Relaxed point defects in Lu2O3 (Ia-3)

Each is one defect in a periodic cell, named by the atoms that it adds and removes. Nearby atoms may have rearranged, and its site needn't be the most stable one. Unless it was free, the lattice is the bulk crystal's, which may come from another functional.

One O vacancy (Lu32O47, charge +2), loosely relaxed in r2SCAN:
79
Lattice="0 0 -10.3588 0 10.3588 0 10.3588 0 0" pbc="T T T"
Lu 7.767 7.424 -10.354
Lu 7.744 2.231 -10.346
Lu 0.009 5.21 -10.326
Lu 2.608 8.089 -10.321
Lu 5.194 10.35 -10.342
O 3.68 1.335 -9.372
O 6.657 3.838 -9.363
O 8.902 9.023 -9.372
O 1.471 6.53 -9.336
O 9.362 1.463 -9.017
O 1.007 3.692 -9.016
O 6.184 6.648 -9.014
O 4.162 8.905 -8.992
O 6.525 1.007 -8.899
O 3.822 4.167 -8.91
O 9.014 6.192 -8.883
O 1.332 9.385 -8.873
Lu 5.195 2.613 -8.161
Lu 0.002 7.756 -8.135
Lu 2.255 5.185 -7.773
Lu 7.429 5.175 -7.769
Lu 2.921 10.353 -7.768
Lu 8.091 10.35 -7.799
Lu 0.001 2.584 -7.404
Lu 5.172 7.76 -7.427
O 4.228 1.474 -6.573
O 9.015 4.149 -6.637
O 3.826 6.192 -6.631
O 6.514 9.351 -6.639
O 1.368 1.031 -6.457
O 6.175 3.707 -6.531
O 1.004 6.663 -6.521
O 9.314 8.835 -6.55
O 8.893 1.301 -6.182
O 1.478 3.846 -6.193
O 6.649 6.522 -6.196
O 3.696 9.025 -6.188
Lu 2.777 2.335 -5.335
Lu 10.27 10.191 -5.312
Lu 7.753 2.909 -5.189
Lu 0.007 5.193 -5.185
Lu 5.203 5.205 -5.172
Lu 2.591 7.443 -5.176
Lu 7.725 8.085 -5.168
Lu 5.175 10.329 -5.181
O 6.59 1.343 -4.173
O 3.735 3.872 -4.175
O 8.881 6.507 -4.161
O 1.453 9.115 -4.158
O 9.45 3.595 -3.852
O 3.675 1.076 -3.766
O 4.17 6.667 -3.832
O 6.174 8.889 -3.83
O 6.555 4.152 -3.712
O 1.34 6.226 -3.712
O 9.011 9.365 -3.729
Lu 5.166 2.606 -2.927
Lu 10.352 7.77 -2.915
Lu 7.405 0.007 -2.594
Lu 2.931 5.208 -2.587
Lu 8.105 5.191 -2.592
Lu 2.354 10.239 -2.524
Lu 5.205 7.741 -2.238
Lu 10.267 2.695 -2.118
O 9.003 1.025 -1.476
O 1.329 4.205 -1.458
O 6.542 6.173 -1.475
O 3.869 9.322 -1.451
O 4.157 3.725 -1.354
O 6.167 1.466 -1.346
O 9.35 6.647 -1.342
O 1.041 8.867 -1.322
O 1.463 1.362 -1.23
O 8.893 3.841 -0.989
O 3.72 6.53 -1.002
O 6.656 9.013 -1.01
Lu 2.59 2.932 -0.026
Lu 5.181 5.182 -0.002
Lu 10.357 10.355 -0.018

One O vacancy (Lu32O47, charge +1, atomic moments summing to 0.4 μB), loosely relaxed in r2SCAN:
79
Lattice="0 0 -10.3588 0 10.3588 0 10.3588 0 0" pbc="T T T"
Lu 7.76 2.236 -10.357
Lu 5.186 10.356 -10.352
Lu 0.004 5.188 -10.346
Lu 2.596 8.102 -10.342
O 3.696 1.341 -9.361
O 6.655 3.833 -9.36
O 8.896 9.017 -9.362
O 1.467 6.528 -9.347
O 9.358 1.466 -9.016
O 1.008 3.7 -9.015
O 6.185 6.648 -9.015
O 4.166 8.898 -9.005
O 6.524 1.009 -8.897
O 3.829 4.171 -8.901
O 9.014 6.187 -8.889
O 1.338 9.368 -8.881
Lu 5.184 2.603 -8.136
Lu 0 7.76 -8.126
Lu 2.248 5.182 -7.772
Lu 7.426 5.177 -7.771
Lu 2.929 10.357 -7.769
Lu 8.101 10.357 -7.789
Lu 0.001 2.588 -7.413
Lu 5.177 7.766 -7.426
O 1.352 1.013 -6.559
O 9.016 4.162 -6.644
O 3.829 6.193 -6.641
O 6.521 9.354 -6.646
O 4.184 1.483 -6.539
O 6.183 3.709 -6.53
O 1.006 6.658 -6.523
O 9.347 8.881 -6.528
O 8.886 1.327 -6.191
O 1.479 3.837 -6.193
O 6.649 6.524 -6.193
O 3.705 9.022 -6.189
Lu 2.665 2.277 -5.239
Lu 7.763 2.926 -5.185
Lu 0.006 5.184 -5.184
Lu 5.19 5.191 -5.178
Lu 2.591 7.435 -5.179
Lu 7.747 8.102 -5.176
Lu 5.177 10.348 -5.181
Lu 10.309 10.286 -5.237
O 6.622 1.344 -4.174
O 3.722 3.847 -4.18
O 8.888 6.518 -4.171
O 1.463 9.072 -4.167
O 9.382 3.674 -3.841
O 4.17 6.656 -3.834
O 6.179 8.89 -3.834
O 3.763 1.032 -3.733
O 6.536 4.164 -3.712
O 1.344 6.208 -3.712
O 9.007 9.35 -3.719
Lu 5.174 2.597 -2.934
Lu 10.355 7.769 -2.926
Lu 7.415 0.004 -2.593
Lu 2.933 5.189 -2.592
Lu 8.115 5.183 -2.596
Lu 2.295 10.301 -2.55
Lu 10.321 2.632 -2.205
Lu 5.191 7.753 -2.241
O 9.011 1.014 -1.474
O 1.336 4.182 -1.468
O 6.534 6.179 -1.475
O 3.843 9.343 -1.467
O 4.164 3.716 -1.353
O 6.177 1.467 -1.348
O 9.351 6.645 -1.346
O 1.022 8.876 -1.333
O 1.466 1.353 -1.107
O 8.909 3.819 -1.016
O 3.713 6.527 -1.007
O 6.65 9.013 -1.01
Lu 2.591 2.934 -0.013
Lu 5.181 5.18 -0.004
Lu 7.767 7.421 0
Lu 10.357 10.357 -0.008

One Lu vacancy (Lu31O48, charge -3), relaxed in r2SCAN:
79
Lattice="0 0 -10.3588 0 10.3588 0 10.3588 0 0" pbc="T T T"
Lu 7.78 7.434 -10.346
Lu 2.537 8.145 -10.324
O 6.634 3.822 -9.371
O 1.466 6.488 -9.37
O 3.708 1.357 -9.34
O 8.704 8.891 -9.17
O 1.021 3.708 -9.006
O 6.185 6.625 -9.009
O 4.243 8.906 -9.007
O 6.488 0.992 -8.895
O 9.169 1.656 -8.891
O 3.852 4.186 -8.876
O 9.005 6.12 -8.905
O 1.47 9.172 -8.705
Lu 5.185 2.577 -8.127
Lu 10.324 7.824 -8.145
Lu 8.144 0.038 -7.823
Lu 7.427 5.15 -7.791
Lu 2.235 5.185 -7.786
Lu 2.928 10.346 -7.781
Lu 10.344 2.581 -7.434
Lu 5.213 7.791 -7.429
O 1.355 1.022 -6.654
O 3.845 6.193 -6.661
O 9.007 4.177 -6.625
O 6.54 9.371 -6.634
O 4.185 1.487 -6.51
O 6.192 3.701 -6.517
O 0.991 6.634 -6.541
O 9.369 8.895 -6.489
O 1.486 3.852 -6.177
O 6.66 6.516 -6.193
O 3.737 9.009 -6.186
O 8.904 1.357 -6.119
Lu 0 0.002 -5.182
Lu 5.181 0.002 -5.18
Lu 2.576 2.236 -5.177
Lu 0 5.181 -5.182
Lu 5.18 5.181 -5.181
Lu 2.571 7.429 -5.214
Lu 7.785 8.127 -5.185
Lu 7.79 2.935 -5.149
O 6.624 1.355 -4.177
O 3.7 3.846 -4.17
O 8.875 6.51 -4.186
O 1.455 9.007 -4.244
O 0.991 1.467 -3.874
O 6.176 8.876 -3.853
O 9.37 3.728 -3.821
O 4.169 6.662 -3.847
O 3.82 0.992 -3.728
O 6.516 4.17 -3.701
O 1.353 6.185 -3.739
O 9.006 9.34 -3.709
Lu 5.148 2.573 -2.935
Lu 0.016 7.78 -2.929
Lu 7.433 0.018 -2.582
Lu 2.934 5.215 -2.572
Lu 8.126 5.177 -2.577
Lu 2.217 10.324 -2.538
Lu 0.037 2.539 -2.217
Lu 5.176 7.786 -2.237
O 8.891 1.192 -1.656
O 1.356 4.243 -1.458
O 6.509 6.177 -1.487
O 1.191 8.705 -1.472
O 3.873 9.37 -1.466
O 6.119 1.458 -1.357
O 4.176 3.738 -1.355
O 9.339 6.654 -1.356
O 1.656 1.472 -1.192
O 8.894 3.874 -0.992
O 3.728 6.542 -0.992
O 6.653 9.007 -1.022
Lu 5.181 0.003 -0.002
Lu 7.823 2.218 -0.038
Lu 2.581 2.929 -0.017
Lu 0.001 5.181 -0.002
Lu 5.181 5.181 -0.002

One Lu vacancy (Lu31O48, charge -2, atomic moments summing to 0.9 μB), relaxed in r2SCAN:
79
Lattice="0 0 -10.3588 0 10.3588 0 10.3588 0 0" pbc="T T T"
Lu 7.774 7.43 -10.348
Lu 2.551 8.138 -10.327
O 6.635 3.823 -9.371
O 1.465 6.493 -9.37
O 3.708 1.355 -9.345
O 8.709 8.892 -9.167
O 1.017 3.708 -9.008
O 6.184 6.628 -9.009
O 4.235 8.907 -9.007
O 6.491 0.993 -8.896
O 9.166 1.651 -8.891
O 3.848 4.184 -8.878
O 9.005 6.128 -8.907
O 1.469 9.168 -8.712
Lu 5.183 2.583 -8.125
Lu 10.326 7.811 -8.138
Lu 8.137 0.037 -7.81
Lu 2.237 5.185 -7.781
Lu 7.423 5.153 -7.786
Lu 2.932 10.347 -7.775
Lu 10.347 2.587 -7.429
Lu 5.21 7.786 -7.424
O 1.354 1.017 -6.653
O 3.843 6.192 -6.66
O 9.008 4.178 -6.628
O 6.539 9.371 -6.635
O 4.182 1.486 -6.514
O 6.192 3.703 -6.519
O 0.991 6.636 -6.541
O 9.37 8.896 -6.493
O 1.485 3.849 -6.179
O 6.658 6.518 -6.192
O 3.734 9.009 -6.185
O 8.906 1.356 -6.126
Lu 0.001 0.002 -5.181
Lu 5.18 0.002 -5.181
Lu 2.581 2.239 -5.178
Lu 7.785 2.938 -5.152
Lu 0.001 5.182 -5.182
Lu 5.18 5.181 -5.181
Lu 2.575 7.424 -5.211
Lu 7.78 8.125 -5.185
O 6.626 1.354 -4.177
O 3.702 3.844 -4.17
O 8.877 6.514 -4.183
O 1.455 9.007 -4.236
O 0.992 1.467 -3.87
O 9.37 3.727 -3.822
O 4.169 6.66 -3.844
O 6.179 8.877 -3.849
O 3.821 0.992 -3.727
O 6.517 4.17 -3.704
O 1.353 6.185 -3.735
O 9.007 9.345 -3.708
Lu 5.151 2.577 -2.938
Lu 0.015 7.775 -2.933
Lu 7.429 0.016 -2.587
Lu 2.938 5.211 -2.577
Lu 8.123 5.178 -2.583
Lu 2.224 10.326 -2.552
Lu 0.035 2.552 -2.225
Lu 5.177 7.781 -2.239
O 8.892 1.195 -1.651
O 1.355 4.235 -1.457
O 6.513 6.18 -1.486
O 1.195 8.711 -1.471
O 3.87 9.37 -1.467
O 6.126 1.456 -1.356
O 4.176 3.735 -1.354
O 9.343 6.654 -1.355
O 1.651 1.471 -1.196
O 8.896 3.87 -0.993
O 3.726 6.541 -0.992
O 6.652 9.009 -1.018
Lu 5.18 0.003 -0.002
Lu 7.81 2.225 -0.036
Lu 2.587 2.934 -0.016
Lu 0.002 5.181 -0.002
Lu 5.18 5.181 -0.002

One interstitial O atom (Lu32O49, charge -2), loosely relaxed in r2SCAN:
81
Lattice="0 0 -10.3588 0 10.3588 0 10.3588 0 0" pbc="T T T"
Lu 7.771 7.454 -10.352
Lu 0.174 0.175 -10.192
Lu 2.457 2.841 -10.221
O 3.928 1.395 -9.473
O 6.641 3.847 -9.362
O 1.468 6.533 -9.384
O 8.92 9.04 -9.34
O 9.173 1.51 -8.99
O 0.892 3.926 -8.972
O 6.165 6.659 -9.023
O 4.171 8.915 -9.039
O 6.53 0.98 -8.898
O 1.43 1.428 -8.935
O 3.809 4.168 -8.866
O 8.981 6.204 -8.915
O 1.375 9.17 -8.853
Lu 5.203 2.581 -8.146
Lu 10.334 7.749 -8.11
Lu 2.841 0.143 -7.907
Lu 2.216 5.198 -7.784
Lu 7.433 5.179 -7.777
Lu 8.102 10.354 -7.778
Lu 0.143 2.462 -7.525
Lu 5.142 7.799 -7.436
O 9.017 4.175 -6.669
O 3.829 6.196 -6.651
O 6.514 9.342 -6.654
O 4.167 1.497 -6.557
O 6.198 3.717 -6.534
O 1.005 6.64 -6.518
O 9.335 8.869 -6.508
O 1.395 0.892 -6.436
O 8.918 1.324 -6.194
O 1.499 3.806 -6.196
O 6.634 6.524 -6.196
O 3.697 9.017 -6.187
Lu 5.156 0.002 -5.22
Lu 2.584 2.218 -5.162
Lu 7.801 2.927 -5.224
Lu 0.001 5.144 -5.211
Lu 5.169 5.17 -5.195
Lu 2.589 7.431 -5.184
Lu 7.759 8.1 -5.184
Lu 10.338 10.344 -5.143
O 6.661 1.342 -4.2
O 3.716 3.831 -4.167
O 8.897 6.513 -4.189
O 1.45 8.981 -4.16
O 9.343 3.71 -3.851
O 6.178 8.896 -3.851
O 0.98 1.467 -3.833
O 4.169 6.634 -3.839
O 3.847 1.001 -3.725
O 6.525 4.168 -3.731
O 1.342 6.165 -3.705
O 9 9.307 -3.686
Lu 5.178 2.586 -2.934
Lu 0.012 7.77 -2.911
Lu 7.454 0.011 -2.595
Lu 2.929 5.141 -2.563
Lu 8.1 5.182 -2.608
Lu 2.254 10.336 -2.612
Lu 10.355 2.588 -2.261
Lu 5.182 7.758 -2.264
O 1.323 4.172 -1.452
O 6.515 6.177 -1.468
O 3.858 9.335 -1.496
O 9.04 1.026 -1.446
O 6.207 1.45 -1.383
O 9.309 6.676 -1.365
O 4.177 3.696 -1.349
O 1.026 8.916 -1.326
O 1.512 1.375 -1.193
O 6.679 8.999 -1.056
O 8.869 3.857 -1.03
O 3.711 6.514 -1.021
Lu 7.753 2.254 -0.027
Lu 5.143 5.153 -0.003
Lu 10.347 5.219 -0.022
Lu 2.589 8.104 -0.012
Lu 5.221 10.338 -0.021

One interstitial O atom (Lu32O49, charge -1, atomic moments summing to 0.9 μB), loosely relaxed in r2SCAN:
81
Lattice="0 0 -10.3588 0 10.3588 0 10.3588 0 0" pbc="T T T"
Lu 2.522 2.891 -10.261
Lu 0.122 0.122 -10.209
O 3.897 1.384 -9.467
O 6.639 3.843 -9.365
O 1.465 6.524 -9.379
O 8.915 9.036 -9.337
O 9.184 1.511 -8.992
O 0.927 3.886 -9.004
O 6.172 6.66 -9.024
O 4.179 8.91 -9.04
O 6.523 0.981 -8.9
O 1.417 1.387 -8.877
O 3.814 4.167 -8.872
O 8.988 6.196 -8.914
O 1.377 9.186 -8.843
Lu 5.204 2.585 -8.143
Lu 10.337 7.746 -8.106
Lu 2.91 0.085 -7.886
Lu 8.099 0 -7.773
Lu 2.226 5.2 -7.778
Lu 7.426 5.177 -7.779
Lu 0.079 2.52 -7.51
Lu 5.154 7.787 -7.435
O 9.018 4.179 -6.666
O 3.831 6.196 -6.651
O 6.514 9.343 -6.653
O 4.159 1.486 -6.56
O 1.365 0.917 -6.511
O 6.195 3.712 -6.534
O 1.004 6.637 -6.517
O 9.337 8.875 -6.511
O 8.915 1.337 -6.191
O 1.486 3.806 -6.207
O 6.639 6.523 -6.196
O 3.696 9.023 -6.199
Lu 5.165 0 -5.208
Lu 2.594 2.231 -5.174
Lu 7.789 2.934 -5.212
Lu 0.003 5.153 -5.198
Lu 5.173 5.172 -5.194
Lu 2.589 7.43 -5.188
Lu 7.756 8.102 -5.181
Lu 10.328 10.338 -5.15
O 6.655 1.346 -4.194
O 3.709 3.828 -4.173
O 8.897 6.518 -4.186
O 1.458 8.998 -4.163
O 0.997 1.463 -3.841
O 9.347 3.706 -3.846
O 4.17 6.639 -3.843
O 6.179 8.895 -3.848
O 3.838 1.003 -3.727
O 6.521 4.169 -3.723
O 1.345 6.176 -3.703
O 9.005 9.324 -3.697
Lu 5.175 2.586 -2.937
Lu 0.009 7.773 -2.918
Lu 7.448 0.009 -2.595
Lu 2.931 5.154 -2.576
Lu 8.103 5.183 -2.608
Lu 2.252 10.341 -2.6
Lu 10.354 2.592 -2.256
Lu 5.184 7.758 -2.262
O 1.337 4.167 -1.457
O 6.517 6.176 -1.47
O 3.848 9.333 -1.495
O 9.044 1.016 -1.446
O 6.202 1.454 -1.383
O 9.318 6.675 -1.367
O 4.159 3.691 -1.336
O 1.017 8.923 -1.321
O 1.506 1.376 -1.119
O 6.679 9 -1.053
O 8.878 3.848 -1.033
O 3.71 6.514 -1.021
Lu 7.75 2.253 -0.029
Lu 5.157 5.168 -0.003
Lu 10.345 5.219 -0.033
Lu 7.772 7.446 0
Lu 2.588 8.1 -0.009
Lu 5.223 10.337 -0.03

One interstitial Lu atom (Lu33O48, charge +2, atomic moments summing to 0.7 μB), relaxed in r2SCAN:
81
Lattice="0 0 -10.3588 0 10.3588 0 10.3588 0 0" pbc="T T T"
Lu 5.162 0.002 -10.352
Lu 2.615 8.1 -10.354
O 3.495 1.347 -9.311
O 6.648 3.84 -9.343
O 1.487 6.492 -9.333
O 8.818 8.957 -9.268
Lu 1.168 1.168 -9.197
O 9.386 1.456 -9.016
O 1.054 3.494 -9.017
O 6.215 6.667 -9.016
O 4.184 8.887 -8.969
O 6.494 1.031 -8.878
O 3.847 4.196 -8.948
O 9.035 6.149 -8.89
O 1.348 9.386 -8.908
Lu 5.171 2.608 -8.102
Lu 10.356 7.743 -8.1
Lu 2.264 5.17 -7.756
Lu 7.403 5.207 -7.773
Lu 8.1 0.011 -7.749
Lu 3.106 10.202 -7.589
Lu 5.233 7.734 -7.402
Lu 10.203 2.774 -7.257
O 1.348 1.053 -6.87
O 3.837 6.164 -6.658
O 8.943 4.288 -6.555
O 6.538 9.361 -6.636
O 4.197 1.415 -6.518
O 6.165 3.705 -6.528
O 1.021 6.647 -6.524
O 9.373 8.912 -6.537
O 8.888 1.396 -6.179
O 1.416 3.847 -6.168
O 6.656 6.53 -6.179
O 3.809 8.942 -6.076
Lu 0.002 0.012 -5.204
Lu 2.609 2.263 -5.196
Lu 5.192 5.191 -5.172
Lu 2.591 7.402 -5.157
Lu 7.788 8.126 -5.186
Lu 7.735 2.963 -5.13
Lu 10.356 5.241 -5.125
Lu 5.24 10.355 -5.124
O 6.667 1.348 -4.15
O 3.706 3.836 -4.2
O 1.474 9.035 -4.215
O 8.879 6.548 -4.147
O 1.032 1.486 -3.872
O 9.363 3.729 -3.827
O 4.186 6.656 -3.834
O 6.218 8.878 -3.817
O 9.029 9.41 -3.774
O 3.841 1.021 -3.718
O 6.531 4.185 -3.708
O 1.349 6.214 -3.697
Lu 5.207 2.591 -2.961
Lu 10.325 7.784 -2.956
Lu 2.964 5.233 -2.63
Lu 8.127 5.179 -2.577
Lu 7.409 10.324 -2.582
Lu 2.266 10.355 -2.621
Lu 0.012 2.614 -2.266
Lu 5.179 7.788 -2.238
O 8.957 1.097 -1.547
O 1.397 4.185 -1.478
O 6.549 6.217 -1.486
O 3.829 9.373 -1.452
O 4.289 3.809 -1.422
O 1.097 8.818 -1.408
O 6.15 1.474 -1.33
O 9.412 6.59 -1.336
O 1.457 1.349 -0.979
O 8.913 3.827 -0.992
O 3.73 6.537 -1.003
O 6.592 9.028 -0.954
Lu 9.925 9.925 -0.441
Lu 2.776 3.106 -0.162
Lu 7.744 2.265 -0.009
Lu 0.013 5.161 -0.003
Lu 5.241 5.239 -0.009
Lu 7.785 7.408 -0.041

O in place of one Lu atom (Lu31O49, charge +1, atomic moments summing to 1.8 μB), loosely relaxed in r2SCAN:
80
Lattice="0 0 -10.3588 0 10.3588 0 10.3588 0 0" pbc="T T T"
Lu 5.179 5.19 -10.35
Lu 7.765 7.439 -10.354
Lu 5.197 10.337 -10.323
O 3.831 1.437 -9.532
O 6.634 3.839 -9.362
O 1.449 6.616 -9.315
O 8.984 9.007 -9.346
O 4.276 8.772 -9.104
O 9.35 1.489 -9.047
O 1.001 3.754 -9.042
O 6.192 6.654 -9
O 6.564 1.002 -8.89
O 3.819 4.173 -8.902
O 9.007 6.18 -8.874
O 1.331 9.586 -8.655
Lu 5.159 2.546 -8.136
Lu 10.308 7.7 -8.053
Lu 8.148 0.002 -7.773
Lu 2.248 5.178 -7.773
Lu 7.395 5.179 -7.772
O 2.14 10.315 -7.73
Lu 10.305 2.663 -7.494
Lu 5.161 7.812 -7.397
O 1.33 0.775 -6.885
O 9.011 4.184 -6.669
O 6.568 9.358 -6.657
O 3.818 6.179 -6.646
O 6.197 3.712 -6.544
O 1 6.605 -6.504
O 9.351 8.874 -6.499
O 4.273 1.592 -6.437
O 8.983 1.354 -6.199
O 1.449 3.74 -6.232
O 6.635 6.522 -6.183
O 3.842 8.916 -5.997
Lu 5.198 0.029 -5.23
Lu 2.664 2.251 -5.183
Lu 7.765 2.924 -5.193
Lu 0.003 5.156 -5.16
Lu 5.178 5.17 -5.194
Lu 2.586 7.4 -5.157
Lu 7.75 8.089 -5.17
Lu 10.314 10.294 -5.111
O 6.679 1.351 -4.169
O 3.697 3.823 -4.178
O 8.911 6.519 -4.164
O 1.46 8.996 -4.14
O 1.023 1.46 -3.917
O 9.335 3.706 -3.85
O 4.174 6.625 -3.826
O 6.205 8.903 -3.835
O 3.852 1.012 -3.705
O 6.524 4.169 -3.726
O 1.34 6.17 -3.695
O 9.023 9.334 -3.689
Lu 5.197 2.583 -2.926
Lu 0.007 7.748 -2.897
Lu 2.281 0.002 -2.594
Lu 7.412 0 -2.593
Lu 2.947 5.177 -2.594
Lu 8.097 5.182 -2.593
Lu 0.009 2.613 -2.288
Lu 5.196 7.777 -2.263
O 9.024 1.025 -1.497
O 1.341 4.188 -1.484
O 6.523 6.194 -1.46
O 3.849 9.346 -1.48
O 6.204 1.461 -1.351
O 4.174 3.731 -1.356
O 9.335 6.655 -1.334
O 1.024 8.899 -1.265
O 1.46 1.362 -1.047
O 8.909 3.842 -1.023
O 3.695 6.536 -1.007
O 6.675 9.013 -1.012
Lu 10.314 0.07 -0.072
Lu 7.75 2.272 -0.014
Lu 2.585 2.955 -0.031
Lu 10.357 5.202 -0.023
Lu 2.663 8.107 -0.005

O in place of one Lu atom (Lu31O49, charge -1), loosely relaxed in r2SCAN:
80
Lattice="0 0 -10.3588 0 10.3588 0 10.3588 0 0" pbc="T T T"
Lu 7.753 7.425 -10.352
Lu 2.659 8.119 -10.35
Lu 5.172 5.194 -10.344
Lu 5.162 10.333 -10.303
O 3.901 1.5 -9.627
O 6.633 3.83 -9.377
O 8.948 9.003 -9.359
O 1.451 6.602 -9.326
O 9.339 1.493 -9.051
O 4.269 8.732 -9.135
O 0.989 3.738 -9.042
O 6.216 6.625 -9.001
O 6.571 0.987 -8.889
O 3.807 4.206 -8.904
O 9.024 6.174 -8.88
O 1.23 9.576 -8.682
Lu 5.124 2.522 -8.154
Lu 10.323 7.723 -8.064
O 2.087 0.072 -7.825
Lu 2.232 5.174 -7.777
Lu 7.39 5.175 -7.778
Lu 8.146 10.355 -7.777
Lu 10.325 2.626 -7.486
Lu 5.119 7.826 -7.406
O 1.268 0.809 -6.827
O 9.024 4.173 -6.674
O 3.806 6.143 -6.652
O 6.567 9.36 -6.673
O 6.217 3.723 -6.556
O 0.99 6.614 -6.512
O 9.336 8.857 -6.503
O 4.27 1.614 -6.434
O 8.946 1.345 -6.196
O 1.451 3.757 -6.226
O 6.63 6.519 -6.182
O 3.89 8.855 -5.943
Lu 5.157 0.021 -5.261
Lu 2.662 2.223 -5.221
Lu 7.752 2.924 -5.205
Lu 0.002 5.157 -5.173
Lu 5.171 5.151 -5.214
Lu 2.616 7.408 -5.167
Lu 7.728 8.094 -5.177
Lu 10.322 10.29 -5.135
O 6.675 1.351 -4.175
O 3.684 3.812 -4.19
O 8.896 6.514 -4.171
O 1.448 8.988 -4.142
O 0.999 1.453 -3.915
O 9.332 3.705 -3.852
O 4.184 6.596 -3.82
O 6.207 8.895 -3.831
O 3.829 1.007 -3.7
O 6.518 4.163 -3.726
O 1.329 6.164 -3.695
O 9.018 9.328 -3.694
Lu 5.183 2.569 -2.937
Lu 0.005 7.748 -2.911
Lu 2.948 5.174 -2.601
Lu 8.093 5.175 -2.598
Lu 2.259 10.354 -2.599
Lu 7.4 10.354 -2.601
Lu 0.005 2.602 -2.286
Lu 5.186 7.778 -2.269
O 9.017 1.023 -1.505
O 1.329 4.187 -1.504
O 6.518 6.188 -1.471
O 3.832 9.34 -1.501
O 6.211 1.455 -1.373
O 4.184 3.752 -1.382
O 9.33 6.646 -1.344
O 0.998 8.897 -1.282
O 1.45 1.361 -1.056
O 8.898 3.837 -1.024
O 3.684 6.537 -1.009
O 6.676 8.998 -1.027
Lu 10.322 0.059 -0.063
Lu 7.73 2.254 -0.022
Lu 2.615 2.944 -0.031
Lu 0.003 5.195 -0.025

O in place of one Lu atom (Lu31O49, charge -5), loosely relaxed in r2SCAN:
80
Lattice="0 0 -10.3588 0 10.3588 0 10.3588 0 0" pbc="T T T"
Lu 7.785 7.4 -10.352
Lu 2.528 8.076 -10.327
Lu 7.999 2.213 -10.241
Lu 10.211 4.971 -10.209
O 6.46 3.713 -9.502
O 3.731 1.3 -9.358
O 1.431 6.417 -9.369
O 8.675 8.849 -9.18
O 1.204 3.603 -8.992
O 8.956 3.702 -8.963
O 6.196 6.54 -9.03
O 4.268 8.842 -9.023
O 6.532 0.967 -8.873
O 9.389 1.191 -8.936
O 3.859 4.178 -8.885
O 9.001 6.264 -8.887
O 1.503 9.121 -8.732
Lu 5.175 2.547 -8.163
Lu 10.328 7.808 -8.155
Lu 7.547 4.959 -7.948
Lu 2.236 5.138 -7.8
Lu 2.929 10.306 -7.793
Lu 8.145 10.303 -7.805
Lu 10.204 2.605 -7.59
Lu 5.24 7.703 -7.441
O 1.366 0.957 -6.662
O 3.845 6.148 -6.669
O 6.202 3.64 -6.559
O 6.516 9.295 -6.618
O 4.188 1.438 -6.523
O 8.965 4.217 -6.46
O 1.003 6.612 -6.54
O 9.368 8.848 -6.477
O 1.458 3.809 -6.195
O 6.655 6.475 -6.171
O 3.739 8.96 -6.198
O 8.882 1.337 -6.14
Lu 2.553 2.194 -5.224
Lu 0.017 5.143 -5.173
Lu 5.202 5.133 -5.225
Lu 2.573 7.392 -5.218
Lu 7.778 8.072 -5.185
Lu 0 10.347 -5.214
Lu 5.181 10.319 -5.191
Lu 7.801 2.914 -5.145
O 1.448 8.971 -4.255
O 6.624 1.309 -4.182
O 3.688 3.803 -4.193
O 8.902 6.494 -4.18
O 0.999 1.424 -3.893
O 4.173 6.613 -3.863
O 9.399 3.684 -3.837
O 6.176 8.844 -3.847
O 3.818 0.95 -3.745
O 6.507 4.129 -3.723
O 1.36 6.174 -3.722
O 9.007 9.312 -3.705
Lu 5.157 2.526 -2.941
Lu 0.003 7.742 -2.905
Lu 7.448 0.013 -2.558
Lu 2.907 5.161 -2.576
Lu 8.123 5.153 -2.605
Lu 2.226 10.279 -2.556
Lu 5.17 7.749 -2.251
Lu 0.039 2.509 -2.242
O 8.927 1.14 -1.63
O 6.495 6.152 -1.518
O 1.198 8.678 -1.472
O 3.882 9.338 -1.464
O 6.12 1.415 -1.368
O 4.169 3.71 -1.397
O 1.337 4.191 -1.429
O 9.323 6.595 -1.345
O 1.677 1.426 -1.222
O 8.881 3.806 -1.182
O 3.7 6.508 -1.03
O 6.656 8.971 -1.039
Lu 2.615 2.879 -0.052
Lu 5.16 5.147 -0.028
Lu 5.224 10.331 -0.002
